Relaxed crystal structures

Sc2NiAl4Si2 (I4/mmm), relaxed in r2SCAN:
{"group": "I4/mmm", "cell": {"a": 3.987, "c": 18.612}, "sites": [["Ni", "2a", 0, 0, 0], ["Al", "8g", 0, 0.5, 0.0711], ["Sc", "4e", 0, 0, 0.1884], ["Si", "4e", 0, 0, 0.334]]}

Ti3Ni2Al11 (I4/mmm), relaxed in r2SCAN:
{"group": "I4/mmm", "cell": {"a": 3.868, "c": 31.381}, "sites": [["Ti", "2a", 0, 0, 0], ["Al", "2b", 0, 0, 0.5], ["Al", "8g", 0, 0.5, 0.0678], ["Al", "4e", 0, 0, 0.1339], ["Ti", "4e", 0, 0, 0.3635], ["Al", "8g", 0, 0.5, 0.201], ["Ni", "4e", 0, 0, 0.2537]]}

V2NiAl7 (I4/mmm), relaxed in r2SCAN:
{"group": "I4/mmm", "cell": {"a": 3.754, "c": 39.583}, "sites": [["Ni", "2a", 0, 0, 0], ["Ni", "2b", 0, 0, 0.5], ["Al", "8g", 0, 0.5, 0.0414], ["V", "4e", 0, 0, 0.0942], ["Al", "4e", 0, 0, 0.407], ["Al", "8g", 0, 0.5, 0.1458], ["Al", "4e", 0, 0, 0.1978], ["V", "4e", 0, 0, 0.302], ["Al", "4d", 0, 0.5, 0.25]]}

TiVNiAl7 (I4/mmm), relaxed in r2SCAN:
{"group": "I4/mmm", "cell": {"a": 3.799, "c": 39.981}, "sites": [["Ni", "2a", 0, 0, 0], ["Ni", "2b", 0, 0, 0.5], ["Al", "8g", 0, 0.5, 0.0401], ["Ti", "4e", 0, 0, 0.0938], ["Al", "4e", 0, 0, 0.4072], ["Al", "8g", 0, 0.5, 0.1471], ["Al", "4e", 0, 0, 0.1982], ["V", "4e", 0, 0, 0.3012], ["Al", "4d", 0, 0.5, 0.25]]}

Ti2NiAl5Si2 (I4/mmm), no spin, relaxed in r2SCAN:
{"group": "I4/mmm", "cell": {"a": 3.732, "c": 40.963}, "sites": [["Ni", "2a", 0, 0, 0], ["Ni", "2b", 0, 0, 0.5], ["Al", "8g", 0, 0.5, 0.04], ["Ti", "4e", 0, 0, 0.0937], ["Si", "4e", 0, 0, 0.4105], ["Al", "8g", 0, 0.5, 0.1453], ["Si", "4e", 0, 0, 0.1976], ["Ti", "4e", 0, 0, 0.3022], ["Al", "4d", 0, 0.5, 0.25]]}

Ti2NiAl7 (I4/mmm), relaxed in r2SCAN:
{"group": "I4/mmm", "cell": {"a": 3.881, "c": 39.355}, "sites": [["Al", "4c", 0, 0.5, 0], ["Ti", "4e", 0, 0, 0.0496], ["Al", "4e", 0, 0, 0.4471], ["Al", "8g", 0, 0.5, 0.1053], ["Al", "4e", 0, 0, 0.1583], ["Ti", "4e", 0, 0, 0.3405], ["Al", "8g", 0, 0.5, 0.2111], ["Ni", "4e", 0, 0, 0.2529]]}

VCrNiAl7 (I4/mmm), relaxed in r2SCAN:
{"group": "I4/mmm", "cell": {"a": 3.784, "c": 39.308}, "sites": [["Ni", "2a", 0, 0, 0], ["Ni", "2b", 0, 0, 0.5], ["Al", "8g", 0, 0.5, 0.0411], ["Cr", "4e", 0, 0, 0.0941], ["Al", "4e", 0, 0, 0.4074], ["Al", "8g", 0, 0.5, 0.1454], ["Al", "4e", 0, 0, 0.1975], ["V", "4e", 0, 0, 0.3021], ["Al", "4d", 0, 0.5, 0.25]]}

VCrNiAl7 (I4/mmm), no spin, relaxed in r2SCAN:
{"group": "I4/mmm", "cell": {"a": 3.739, "c": 39.222}, "sites": [["Ni", "2a", 0, 0, 0], ["Ni", "2b", 0, 0, 0.5], ["Al", "8g", 0, 0.5, 0.0415], ["Cr", "4e", 0, 0, 0.0946], ["Al", "4e", 0, 0, 0.4073], ["Al", "8g", 0, 0.5, 0.1451], ["Al", "4e", 0, 0, 0.1977], ["V", "4e", 0, 0, 0.3027], ["Al", "4d", 0, 0.5, 0.25]]}

TiVNiAl7 (I4/mmm), no spin, relaxed in r2SCAN:
{"group": "I4/mmm", "cell": {"a": 3.849, "c": 38.862}, "sites": [["Al", "4c", 0, 0.5, 0], ["Ti", "4e", 0, 0, 0.0514], ["Al", "4e", 0, 0, 0.447], ["Al", "8g", 0, 0.5, 0.1066], ["Al", "4e", 0, 0, 0.1584], ["V", "4e", 0, 0, 0.3398], ["Al", "8g", 0, 0.5, 0.2107], ["Ni", "4e", 0, 0, 0.2521]]}

V3Ni2Al13 (I4/mmm), relaxed in r2SCAN:
{"group": "I4/mmm", "cell": {"a": 3.948, "c": 34.04}, "sites": [["V", "2a", 0, 0, 0], ["Al", "2b", 0, 0, 0.5], ["Al", "8g", 0, 0.5, 0.0551], ["Ni", "4e", 0, 0, 0.0945], ["Al", "8g", 0, 0.5, 0.1343], ["V", "4e", 0, 0, 0.1902], ["Al", "4e", 0, 0, 0.3086], ["Al", "4d", 0, 0.5, 0.25]]}
